Relaxed point defects in Na2NiGa4Mg2Al18Ti2O41 (C2/m)

Each is one defect in a periodic cell, named by the atoms that it adds and removes. Nearby atoms may have rearranged, and its site needn't be the most stable one. Unless it was free, the lattice is the bulk crystal's, which may come from another functional.

One interstitial He atom (Al72Ga16HeMg8Na8Ni4O164Ti8), relaxed in r2SCAN with the lattice free:
281
Lattice="-0.0009 11.3353 0.0166 9.827 -17.0038 -0.0209 -6.5579 -0.0362 -25.1216" pbc="T T T"
O 0.101 -8.541 -24.164
O 0.101 -2.873 -24.156
O -4.812 -0.039 -24.153
O -4.813 5.629 -24.145
O 0.075 -5.707 -23.993
O 0.074 -0.04 -23.985
O -4.839 2.795 -23.983
O -4.839 8.463 -23.974
O 2.308 -12.713 -23.942
O 2.308 -10.037 -23.939
O 2.308 -7.044 -23.933
O 2.307 -4.37 -23.929
O -2.605 -4.21 -23.931
O -2.605 -1.536 -23.928
O -2.606 1.457 -23.924
O -2.606 4.132 -23.92
Ga 3.225 -14.21 -23.338
Ga 3.225 -8.542 -23.329
Ga -1.688 -5.708 -23.327
Ga -1.688 -0.04 -23.319
Al 1.624 -11.377 -22.719
Al 1.624 -5.708 -22.708
Al -3.288 -2.874 -22.706
Al -3.29 2.792 -22.701
Mg -0.005 -8.543 -22.147
Mg -0.006 -2.876 -22.139
Mg -4.92 -0.043 -22.137
Mg -4.919 5.627 -22.128
O 3.066 -11.378 -21.587
O 0.896 -10.138 -21.572
O 0.896 -6.95 -21.565
O 3.065 -5.709 -21.576
O 0.895 -4.47 -21.561
O -1.847 -2.877 -21.574
O -4.016 -1.635 -21.559
O 0.895 -1.284 -21.558
O -4.018 1.55 -21.557
O -1.848 2.79 -21.569
O -4.018 4.031 -21.554
O 3.257 -14.213 -21.49
O 3.259 -8.543 -21.482
O -1.654 -5.71 -21.479
O -1.655 -0.044 -21.472
O -4.018 7.22 -21.547
Al 2.438 -12.798 -20.412
Al 2.44 -9.962 -20.409
Al 2.441 -7.128 -20.402
Al -0.019 -5.711 -20.399
Al -2.473 -4.295 -20.399
Al 2.438 -4.294 -20.397
Al -2.472 -1.461 -20.395
Al -0.019 -0.046 -20.393
Al -2.474 1.372 -20.395
Al -4.933 2.79 -20.392
Al -2.475 4.206 -20.391
Al -4.932 8.46 -20.381
O 4.078 -15.634 -19.526
O 4.075 -12.795 -19.527
O 4.077 -9.968 -19.522
O 1.615 -8.548 -19.523
O -0.837 -7.137 -19.52
O 4.079 -7.123 -19.514
O -0.836 -4.292 -19.508
O 1.612 -2.879 -19.509
O -0.836 -1.468 -19.505
O -3.297 -0.044 -19.509
O -0.836 1.373 -19.508
O -3.301 5.62 -19.505
O 1.624 -11.381 -19.447
O 1.622 -5.712 -19.437
O -3.289 -2.879 -19.435
O -3.292 2.786 -19.43
Ti 4.893 -11.384 -18.544
Ti 4.898 -5.709 -18.528
Ti -0.02 -2.881 -18.517
Ti -0.019 2.784 -18.524
Ga 1.619 -5.714 -17.542
Ga 1.62 -0.05 -17.537
Ga -3.294 2.782 -17.535
Ga -3.289 8.453 -17.524
O 3.402 -11.388 -17.1
O 0.717 -7.256 -17.111
O 3.404 -5.72 -17.101
O 0.738 -4.17 -17.079
O -1.511 -2.872 -17.077
O 0.728 -1.591 -17.091
O -4.184 1.243 -17.071
O 0.725 1.489 -17.082
O -1.509 2.774 -17.099
O -4.194 4.324 -17.1
O -4.177 6.902 -17.094
O -4.188 9.994 -17.081
O 3.237 -8.586 -16.789
O -1.636 5.652 -16.758
O 3.268 -2.898 -16.744
O -1.674 -0.048 -16.739
Al 4.064 -12.84 -15.861
Al 4.047 -9.945 -15.854
Al 1.654 -8.565 -15.853
Al 4.049 -7.181 -15.896
Al -0.847 4.244 -15.866
Al -3.252 5.631 -15.867
Al -0.854 -4.331 -15.808
Al 4.055 -4.275 -15.819
Al 1.662 -2.887 -15.84
Al -0.862 -1.432 -15.834
Al -3.261 -0.055 -15.816
Al -0.864 1.337 -15.839
O 4.903 -11.39 -15.03
O 4.885 -5.735 -15.008
O -0.011 -2.874 -15
O -0.026 2.787 -15.009
O -2.478 4.196 -14.953
O 4.881 -8.554 -14.927
O 2.444 -7.147 -14.926
O 2.452 -1.474 -14.872
O -0.033 -0.041 -14.863
O 4.879 -14.228 -14.833
O 2.448 -9.952 -14.812
O -0.036 -5.73 -14.833
O 2.441 -4.285 -14.824
O -2.463 -1.458 -14.817
O -2.475 1.349 -14.813
O -2.477 7.013 -14.819
Al 1.631 -5.743 -14.254
Al -3.28 2.809 -14.254
Al 1.611 -0.066 -14.242
Al -3.323 8.445 -14.234
Na 3.356 -8.377 -13.096
Na 3.275 -2.778 -13.065
Na -1.588 0.016 -13.061
Na -1.826 5.337 -13.078
O 6.269 -8.552 -12.568
O 1.773 -5.934 -12.567
He -0.814 -4.266 -12.575
O -3.126 3.069 -12.573
O 1.499 -0.283 -12.549
Na 4.858 -5.757 -12.063
Na 0.195 -2.522 -12.075
Na 4.987 -11.222 -12.046
Na 0.064 2.938 -12.03
Al 6.586 -14.127 -10.9
Al 6.539 -8.495 -10.887
Al 1.668 -5.683 -10.885
Al 1.648 -0.006 -10.868
O 5.737 -12.723 -10.271
O 5.746 -7.054 -10.265
O 3.31 -5.649 -10.259
O 0.84 -4.222 -10.336
O 5.745 -4.245 -10.336
O 3.314 0.026 -10.303
O 0.838 1.452 -10.306
O -1.599 2.844 -10.251
O -1.608 8.525 -10.319
O 5.751 -9.917 -10.228
O 0.84 -1.399 -10.18
O 0.826 4.258 -10.216
O 3.299 -8.48 -10.117
O 3.286 -2.816 -10.127
O -1.612 0.009 -10.127
O -1.631 5.662 -10.105
Al 6.523 -11.33 -9.267
Al 4.127 -9.939 -9.283
Al 4.137 -7.032 -9.273
Al 6.534 -5.646 -9.307
Al 4.139 -4.264 -9.304
Al 1.612 -2.841 -9.272
Al -0.795 -1.453 -9.273
Al 4.124 -1.369 -9.291
Al -0.775 1.457 -9.29
Al 1.62 2.842 -9.27
Al -0.787 7.121 -9.334
Al -0.783 4.22 -9.249
O 4.907 -11.334 -8.369
O 4.946 -5.634 -8.381
O -0.007 -2.867 -8.388
O 0.024 2.819 -8.354
O 7.455 -15.708 -8.066
O 7.456 -12.624 -8.039
O 7.454 -10.042 -8.045
O 4.783 -8.484 -8.032
O 2.554 -7.198 -8.03
O 7.466 -6.959 -8.049
O 2.535 -4.114 -8.045
O 4.782 -2.832 -8.049
O 2.547 -1.538 -8.028
O -0.134 0.008 -8.029
O 2.542 1.546 -8.037
O -0.133 5.668 -8.028
Ga 6.562 -14.169 -7.605
Ga 6.568 -8.498 -7.597
Ga 1.648 -5.66 -7.595
Ga 1.649 0.003 -7.586
Ti 3.294 -8.491 -6.606
Ti 3.294 -2.825 -6.605
Ti -1.62 0.01 -6.604
Ti -1.616 5.684 -6.594
O 6.566 -8.495 -5.702
O 6.563 -2.83 -5.695
O 1.651 0.007 -5.692
O 1.65 5.676 -5.683
O 6.576 -11.328 -5.627
O 4.111 -7.083 -5.622
O 6.572 -5.663 -5.622
O 4.11 -4.242 -5.624
O 1.661 -2.827 -5.619
O 4.111 -1.417 -5.618
O -0.805 1.419 -5.616
O 4.111 1.427 -5.612
O 1.659 2.841 -5.608
O -0.803 4.263 -5.611
O -0.801 7.09 -5.606
O -0.803 9.93 -5.605
Al 8.207 -14.163 -4.75
Al 5.75 -9.915 -4.742
Al 8.207 -8.495 -4.739
Al 5.749 -7.079 -4.737
Al 3.293 -5.661 -4.737
Al 5.747 -4.247 -4.734
Al 0.835 -1.411 -4.731
Al 5.749 -1.411 -4.731
Al 3.294 0.005 -4.73
Al 0.834 1.423 -4.727
Al 0.833 4.257 -4.723
Al 0.836 7.092 -4.718
O 4.93 -5.664 -3.658
O 4.929 0.003 -3.651
O 7.292 -12.926 -3.583
O 7.293 -9.737 -3.577
O 5.123 -8.498 -3.563
O 7.292 -7.257 -3.574
O 2.379 -4.423 -3.572
O 7.291 -4.071 -3.57
O 5.122 -2.831 -3.556
O 2.379 -1.236 -3.568
O 0.209 0.004 -3.553
O 2.378 1.244 -3.564
O 0.015 2.837 -3.648
O 2.377 4.432 -3.559
O 0.016 8.507 -3.64
O 0.208 5.673 -3.544
Mg 8.193 -11.333 -3.003
Mg 8.194 -5.664 -2.993
Mg 3.281 -2.83 -2.991
Mg 3.28 2.837 -2.984
Al 6.564 -8.499 -2.431
Al 6.563 -2.833 -2.424
Al 1.651 0.002 -2.421
Al 1.65 5.67 -2.412
Ga 4.963 -5.667 -1.811
Ga 4.963 0.001 -1.803
Ga 0.049 2.835 -1.801
Ga 0.049 8.503 -1.793
O 8.113 -14.169 -1.156
O 5.88 -9.839 -1.211
O 5.88 -7.164 -1.207
O 5.88 -4.171 -1.202
O 5.88 -1.496 -1.199
O 0.967 -1.337 -1.2
O 0.966 1.338 -1.197
O 0.966 4.331 -1.192
O 0.966 7.006 -1.188
O 8.113 -8.501 -1.147
O 3.2 -5.667 -1.145
O 3.2 0 -1.137
O 8.087 -11.336 -0.986
O 8.087 -5.668 -0.977
O 3.174 -2.834 -0.975
O 3.173 2.834 -0.967
Al 7.373 -12.754 -0.018
Al 7.373 -9.92 -0.014
Ni 4.917 -8.503 -0.013
Al 7.373 -7.086 -0.009
Al 2.46 -4.252 -0.007
Al 7.372 -4.252 -0.005
Ni 4.916 -2.835 -0.004
Al 2.46 -1.418 -0.003
Ni 0.003 -0.001 -0.002
Al 2.459 1.416 0
Al 2.459 4.25 0.005
Ni 0.003 5.667 0.006
